Relaxed surfaces of Hf3Se4Te2 (P31m)

Miller indices refer to the conventional cell with roughly a = 6.6 Å, c = 6.5 Å. A slab's termination, or an adsorbate's site, needn't be the most stable one. Unless it was free, the lattice is the bulk crystal's, which may come from another functional.

A (0001) slab (6 Hf, 8 Se and 4 Te atoms), relaxed in r2SCAN+rVV10 with the first 6 atoms held:
18
Lattice="6.6284 0 0 -3.3142 5.7403 0 0 0 24.7979" pbc="T T F"
Se 2.233 0 10.829
Se -1.116 1.933 10.829
Se 2.198 3.807 10.829
Te 3.314 1.913 13.969
Te 0 3.827 13.969
Se 0 0 14.252
Te 3.314 1.913 7.491
Te 0 3.827 7.491
Se 0 0 7.795
Hf 4.45 0 9.332
Hf 1.089 1.887 9.332
Hf -2.225 3.854 9.332
Hf 4.453 0 15.802
Hf 1.088 1.884 15.802
Hf -2.227 3.857 15.802
Se 2.236 0 17.297
Se -1.118 1.937 17.297
Se 2.196 3.804 17.297

A (10-10) slab (9 Hf, 12 Se and 6 Te atoms), relaxed in r2SCAN+rVV10:
27
Lattice="6.6284 0 0 0 6.4694 0 0 0 30.3477" pbc="T T F"
Te 3.183 5.022 7.075
Se 5.696 1.402 7.409
Hf 1.075 0.015 7.931
Hf 4.45 0.015 9.221
Se 6.58 4.849 9.485
Se 2.244 1.545 9.564
Se 5.481 1.438 11.344
Te 3.324 4.648 11.265
Hf 1.079 6.442 11.434
Se 2.195 1.479 13.268
Te 6.612 4.569 13.266
Hf 4.397 6.418 13.255
Se 5.538 1.43 15.174
Se 3.306 4.881 15.174
Hf 1.132 6.415 15.174
Se 2.195 1.479 17.08
Te 6.612 4.569 17.082
Hf 4.397 6.418 17.093
Hf 1.079 6.442 18.914
Se 5.481 1.438 19.004
Te 3.324 4.648 19.083
Se 2.244 1.545 20.784
Se 6.58 4.849 20.863
Hf 4.45 0.015 21.127
Hf 1.075 0.015 22.417
Se 5.696 1.402 22.938
Te 3.183 5.022 23.272

A (2-1-13) slab (18 Hf, 24 Se and 12 Te atoms), relaxed in r2SCAN+rVV10 with the first 32 atoms held:
54
Lattice="11.4807 0 0 5.7403 11.862 0 0 0 28.0451" pbc="T T F"
Te 9.567 5.308 11.115
Te 13.394 5.308 11.115
Se 5.74 5.462 11.352
Hf 9.596 8.172 11.436
Hf 13.365 8.172 11.436
Hf 5.74 8.131 11.463
Se 5.74 10.808 11.508
Se 9.547 10.837 11.489
Se 13.414 10.837 11.489
Te 3.827 2.53 12.923
Te 7.654 2.53 12.923
Se 11.481 2.684 13.159
Hf 3.856 5.394 13.244
Hf 7.625 5.394 13.244
Hf 11.481 5.353 13.271
Se 11.481 8.03 13.315
Se 7.674 8.059 13.296
Se 15.288 8.059 13.296
Te 7.654 11.614 14.73
Te 15.308 11.614 14.73
Se 11.481 11.768 14.967
Hf 1.885 2.617 15.051
Hf 5.74 2.575 15.078
Hf 9.596 2.617 15.051
Se 5.74 5.252 15.123
Se 9.547 5.281 15.104
Se 13.414 5.281 15.104
Te 9.567 8.836 16.538
Te 13.394 8.836 16.538
Se 3.807 2.503 16.911
Se 7.674 2.503 16.911
Se 11.481 2.474 16.93
Te 9.552 11.843 7.882
Te 13.409 11.843 7.882
Se 5.74 11.588 8.004
Te 7.667 8.07 9.242
Te 15.294 8.07 9.242
Se 11.481 8.253 9.486
Hf 7.605 10.826 9.556
Hf 11.481 10.814 9.616
Hf 15.356 10.826 9.556
Se 5.74 9.013 16.76
Hf 9.593 11.702 16.823
Hf 13.368 11.702 16.823
Hf 5.74 11.659 16.856
Hf 7.622 9.104 18.724
Hf 11.481 9.077 18.745
Hf 15.339 9.104 18.724
Se 7.673 11.669 18.749
Se 15.288 11.669 18.749
Se 11.481 11.641 18.76
Se 9.547 8.372 20.237
Se 13.414 8.372 20.237
Se 5.74 8.361 20.274

A (10-12) slab (12 Hf, 16 Se and 8 Te atoms), relaxed in r2SCAN+rVV10 with the first 15 atoms held:
36
Lattice="6.6284 0 0 0 13.178 0 0 0 28.2425" pbc="T T F"
Hf 4.402 9.819 11.928
Te 0 5.611 12.197
Se 5.512 12.229 12.288
Hf 1.138 8.177 12.853
Te 3.314 3.944 13.136
Se 2.198 10.597 13.208
Hf 4.402 6.535 13.778
Se 5.547 8.912 14.157
Se 0 2.416 14.322
Hf 1.088 4.818 14.746
Te 3.314 0.61 15.015
Se 2.198 7.228 15.106
Hf 4.452 3.176 15.671
Se 5.512 5.596 16.026
Te 0 12.121 15.954
Te 3.209 1.475 7.735
Se 6.59 12.39 8.69
Hf 1.089 1.351 9.391
Te 3.347 10.707 9.372
Hf 4.459 0.203 10.017
Te 6.61 8.912 10.284
Se 5.712 2.466 10.36
Hf 1.078 11.417 10.997
Se 2.252 0.633 11.51
Se 3.311 7.414 11.513
Hf 1.091 1.505 16.616
Se 2.236 3.908 16.972
Se 3.286 10.626 16.98
Hf 4.41 13.109 17.513
Se 5.517 2.252 17.949
Te 6.514 8.567 18.258
Hf 1.156 11.156 18.535
Se 2.168 0.519 18.832
Hf 4.411 10.012 19.145
Se 5.586 12.165 19.758
Se 2.394 10.152 20.595
